Relaxed point defects in YAlS3 (C2/c)

Each is one defect in a periodic cell, named by the atoms that it adds and removes. Nearby atoms may have rearranged, and its site needn't be the most stable one. Unless it was free, the lattice is the bulk crystal's, which may come from another functional.

Br in place of one S atom (Al12BrS35Y12, charge -1), loosely relaxed in r2SCAN+rVV10:
60
Lattice="0 10.7436 0 -7.9551 5.3718 6.91 11.1071 0 6.0603" pbc="T T T"
S 1.172 1.133 0.883
Al 2.172 6.372 1.536
Y -0.444 3.462 1.612
Y -0.401 9.699 1.628
S 3.985 2.882 2.388
S -1.96 11.884 2.42
S -2.394 8.277 2.659
S 3.951 10.198 2.922
S 0.814 5.878 3.289
S -2.414 4.878 3.395
S 0.736 2.5 3.91
S 6.787 4.286 3.948
S 0.413 9.567 4.189
Y 5.269 1.978 4.645
Al 2.59 9.718 4.631
Al 7.758 9.832 4.593
Y 5.09 6.373 4.705
Al 1.398 4.351 4.866
Al -3.859 4.329 5.05
Y -1.216 7.243 4.956
Y -1.129 11.752 5.032
Al -4.9 9.675 5.178
S 9.488 2.56 5.368
S 3.555 4.255 5.43
S -2.736 9.587 5.71
S 3.281 8.001 5.781
S -3.172 13.177 5.931
Br 3.014 11.52 6.119
S 9.642 5.766 6.276
S 6.32 10.341 6.265
S 0.006 4.9 6.569
S -3.203 5.826 6.647
S -6.299 10.175 6.881
S 6.319 2.914 7.008
S 5.974 6.463 7.247
S -0.082 8.262 7.237
S -6.457 13.582 7.485
S -0.428 11.908 7.636
Al 8.128 6.356 7.825
Al 6.997 11.778 7.91
Y 4.317 4.294 8.053
Y 4.534 8.782 8.136
Al 0.636 6.417 8.157
Y -2.05 14.205 8.19
Al -4.62 6.398 8.32
Y -2.02 9.746 8.302
S 2.797 6.494 8.694
S 2.402 13.556 8.905
S -3.639 11.9 9.033
Al 0.896 12.011 9.535
S 2.593 10.036 9.583
S 5.631 11.157 9.606
S -0.775 5.914 9.866
S 5.639 7.721 10.401
S 5.09 4.202 10.603
S -0.975 13.346 10.586
Y 3.425 12.507 11.235
Y 3.472 6.438 11.292
Al 1.095 9.94 11.272
S 1.932 14.949 12.028

Br in place of one S atom (Al32BrS95Y32, charge +1), relaxed in r2SCAN+rVV10:
160
Lattice="14.3092 0 -7.1933 11.1071 -10.7436 6.0603 -11.1071 -10.7436 -6.0603" pbc="T T T"
S 4.336 -9.587 -12.334
Y 2.753 -11.777 -11.59
Br 7.124 -7.83 -10.974
S 1.207 -9.57 -10.852
S 7.15 -11.205 -10.128
S -2.345 -10.252 -9.704
S 9.941 -17.281 -9.305
S 3.968 -8.262 -9.318
S 9.915 -6.578 -9.305
S 3.578 -11.904 -9.027
Al 10.979 -11.763 -8.671
Y 8.353 -15.11 -8.561
Y 8.347 -4.35 -8.556
Al 5.718 -11.764 -8.438
Y 8.44 -8.911 -8.414
Al 4.611 -6.39 -8.375
Y 1.993 -14.232 -8.271
Y 2.003 -9.722 -8.283
Al -1.741 -11.756 -8.097
S 6.788 -6.581 -7.852
S 12.747 -19.003 -7.818
S 6.763 -17.281 -7.814
S 12.741 -8.273 -7.824
S 6.401 -13.635 -7.541
S 0.414 -11.898 -7.537
S 0.045 -8.262 -7.26
S 12.693 -15.622 -7.129
S 12.679 -4.884 -7.139
S 9.581 -11.202 -6.959
S 6.343 -10.256 -6.842
S 3.205 -16.598 -6.677
S 3.221 -5.858 -6.674
S -3.151 -11.219 -6.391
S 9.518 -18.586 -6.271
S -6.368 -10.294 -6.274
S 15.493 -9.566 -6.271
S 9.528 -7.837 -6.214
S 9.136 -14.941 -5.987
S 3.16 -13.21 -5.989
S 9.134 -4.212 -5.988
S 2.79 -9.574 -5.712
S -3.181 -7.852 -5.705
Al 16.51 -15.082 -5.641
Al 16.519 -4.338 -5.632
Y 13.864 -17.967 -5.525
Y 13.918 -11.753 -5.528
Y 13.91 -7.251 -5.528
Al 10.16 -20.469 -5.355
Al 11.292 -15.08 -5.425
Al 11.29 -4.364 -5.421
Y 7.563 -17.136 -5.252
Al 10.187 -9.731 -5.313
Y 7.55 -12.627 -5.243
Y 7.525 -6.369 -5.246
Y 7.553 -1.879 -5.243
Al 3.802 -15.093 -5.075
Al 4.938 -9.723 -5.129
Al 3.808 -4.349 -5.066
Y 1.201 -11.753 -4.966
Y 1.206 -7.257 -4.964
Al -1.407 -15.091 -4.858
Al -2.533 -9.732 -4.777
S 12.339 -9.575 -4.782
S 18.298 -7.837 -4.787
Y -5.128 -12.664 -4.692
Al -7.871 -9.968 -4.663
S 5.965 -14.95 -4.532
S 11.948 -13.201 -4.511
S 5.963 -4.197 -4.504
S 11.917 -2.48 -4.496
S 5.593 -18.576 -4.216
S -0.384 -9.574 -4.219
S 5.588 -7.84 -4.222
S 18.247 -11.223 -4.098
S 15.131 -15.62 -3.919
S -0.766 -13.206 -3.945
S 15.116 -4.88 -3.931
S 11.897 -16.584 -3.818
S 11.9 -5.859 -3.815
S 8.761 -10.267 -3.643
S 5.544 -11.227 -3.528
S 2.421 -15.628 -3.354
S 2.401 -4.886 -3.368
S -0.828 -5.853 -3.256
S -0.806 -16.588 -3.246
S 15.071 -8.265 -3.239
S -3.954 -10.25 -3.075
S 8.713 -13.641 -2.953
S 14.695 -11.903 -2.955
S 8.705 -2.891 -2.951
S 2.356 -19.013 -2.652
S 8.339 -17.266 -2.672
S 2.36 -8.264 -2.671
S 8.342 -6.541 -2.688
Al 22.063 -11.769 -2.61
Y 19.458 -8.854 -2.5
S -3.996 -13.641 -2.382
S 1.985 -11.906 -2.397
Al 16.848 -11.757 -2.389
Al 15.715 -6.384 -2.322
Y 13.114 -14.215 -2.218
Y 13.114 -9.72 -2.209
Al 10.499 -17.125 -2.112
Al 10.497 -6.39 -2.111
Y 6.73 -15.084 -1.977
Al 9.363 -11.761 -2.028
Y 6.773 -19.583 -1.95
Y 6.752 -8.852 -1.928
Y 6.757 -4.366 -1.935
Al 4.136 -11.756 -1.824
Al 3.008 -6.382 -1.754
Al 4.145 -1.045 -1.849
Al 3.01 -17.131 -1.743
Y 0.401 -14.222 -1.657
Y 0.404 -9.726 -1.649
Y 0.407 -3.479 -1.644
Al -2.214 -17.124 -1.548
S 17.5 -13.644 -1.48
S 11.52 -11.905 -1.471
Al -2.221 -6.397 -1.546
S 11.151 -8.266 -1.19
S 5.163 -6.538 -1.191
S 5.167 -17.282 -1.148
S 4.795 -13.635 -0.904
S -1.183 -11.908 -0.909
S 20.669 -11.232 -0.901
S 4.79 -2.918 -0.919
S 17.452 -10.258 -0.779
S 11.122 -15.626 -0.507
S 11.095 -4.883 -0.505
S 7.953 -11.219 -0.334
S 4.737 -10.253 -0.216
S 1.604 -5.834 -0.052
S 1.608 -16.607 -0.033
S 14.276 -13.21 0.075
S 13.895 -9.568 0.365
S 7.912 -7.835 0.359
S 7.601 -14.865 0.58
S 1.569 -13.203 0.634
S 7.544 -4.208 0.636
S 1.565 -2.441 0.659
Al 16.051 -9.715 0.923
Y 12.322 -11.753 1.096
Y 12.309 -7.251 1.102
Al 9.746 -15.073 1.198
Y 6.135 -16.967 1.34
Al 8.561 -9.719 1.271
Y 5.938 -12.593 1.378
Y 5.947 -6.385 1.38
Al 3.337 -9.715 1.49
S 10.72 -9.574 1.825
S 4.365 -14.971 2.119
S 10.362 -13.2 2.131
S 4.367 -4.197 2.124
S 16.66 -11.213 2.535
S 7.161 -10.261 2.977
S 7.099 -13.648 3.655
S 13.092 -11.904 3.675
Y 11.483 -9.728 4.389
S 9.909 -11.914 5.145

Br in place of one S atom (Al12BrS35Y12, charge +1), relaxed in HSE06:
60
Lattice="0 10.7436 0 -7.9551 5.3718 6.91 11.1071 0 6.0603" pbc="T T T"
S 1.128 1.152 0.917
Al 2.216 6.418 1.542
Y -0.428 3.535 1.648
Y -0.424 9.694 1.65
Br 3.921 2.919 2.268
S -1.97 11.906 2.357
S -2.387 8.283 2.696
S 3.95 10.289 3.124
S 0.823 5.874 3.255
S -2.398 4.915 3.386
S 0.753 2.5 3.914
S 6.712 4.168 3.942
S 0.379 9.59 4.226
Al 7.773 9.703 4.561
Y 5.141 6.382 4.694
Y 5.236 1.828 4.82
Al 2.527 9.715 4.817
Al 1.41 4.362 4.864
Y -1.21 11.776 4.908
Y -1.195 7.283 4.959
Al -3.812 4.322 5.061
Al -4.935 9.72 5.165
S 9.566 2.491 5.432
S 3.585 4.164 5.4
S 3.217 7.85 5.727
S -2.773 9.589 5.755
S -3.14 13.203 5.997
S 9.484 5.856 6.128
S 6.369 10.283 6.262
S 3.179 11.205 6.418
S -0.001 4.916 6.552
S -3.215 5.799 6.705
S -6.353 10.292 6.851
S 6.319 2.894 7.015
S -0.04 8.265 7.245
S 5.928 6.538 7.262
S -0.349 11.982 7.468
S -6.375 13.677 7.537
Al 8.083 6.4 7.832
Al 6.975 11.744 7.912
Y 4.347 4.37 7.995
Y 4.361 8.845 8.025
Al 1.791 11.787 8.111
Al 0.612 6.39 8.176
Y -1.816 9.887 8.244
Al -4.723 6.15 8.306
Y -1.978 14.224 8.268
S 2.767 6.535 8.731
S -3.573 11.892 9.02
S 2.407 13.663 9.034
S 5.565 11.197 9.597
S 2.328 10.279 9.72
S -0.801 5.842 9.875
S 5.505 7.839 10.321
S 5.137 4.208 10.565
S -0.859 13.199 10.56
Y 3.531 6.382 11.297
Y 3.562 12.644 11.313
Al 0.928 9.729 11.425
S 1.968 14.939 12.048

Br in place of one S atom (Al12BrS35Y12, atomic moments summing to 0.5 μB), relaxed in HSE06:
60
Lattice="0 10.7436 0 -7.9551 5.3718 6.91 11.1071 0 6.0603" pbc="T T T"
S 1.135 1.162 0.901
Al 2.212 6.429 1.519
Y -0.436 3.519 1.65
Y -0.436 9.732 1.652
Br 3.921 2.914 2.269
S -1.976 11.931 2.371
S -2.386 8.294 2.685
S 3.952 10.296 3.143
S 0.825 5.859 3.23
S -2.401 4.929 3.396
S 0.742 2.484 3.906
S 6.72 4.141 3.913
S 0.392 9.566 4.214
Al 7.773 9.69 4.545
Y 5.159 6.337 4.676
Y 5.233 1.835 4.81
Al 1.406 4.347 4.843
Al 2.533 9.705 4.835
Y -1.189 7.297 4.944
Y -1.206 11.725 4.938
Al -3.808 4.312 5.07
Al -4.94 9.71 5.136
S 9.573 2.484 5.419
S 3.575 4.148 5.393
S 3.229 7.828 5.713
S -2.787 9.567 5.728
S -3.149 13.182 5.987
S 9.49 5.846 6.139
S 6.367 10.284 6.241
S 3.182 11.195 6.437
S -0.005 4.92 6.527
S -3.208 5.778 6.723
S -6.357 10.308 6.82
S 6.318 2.901 7.007
S 5.935 6.54 7.246
S -0.042 8.271 7.238
S -0.341 11.992 7.472
S -6.385 13.698 7.54
Al 8.083 6.407 7.834
Al 6.979 11.745 7.89
Y 4.349 4.391 7.977
Y 4.355 8.828 8.017
Al 1.785 11.797 8.126
Al 0.606 6.39 8.154
Y -1.849 9.903 8.21
Al -4.726 6.136 8.315
Y -1.971 14.192 8.263
S 2.759 6.544 8.729
S -3.583 11.911 9.017
S 2.418 13.676 9.031
S 5.563 11.183 9.566
S 2.332 10.292 9.734
S -0.801 5.822 9.853
S 5.493 7.823 10.308
S 5.145 4.194 10.55
S -0.848 13.18 10.557
Y 3.53 6.354 11.294
Y 3.568 12.66 11.305
Al 0.923 9.727 11.429
S 1.963 14.934 12.051
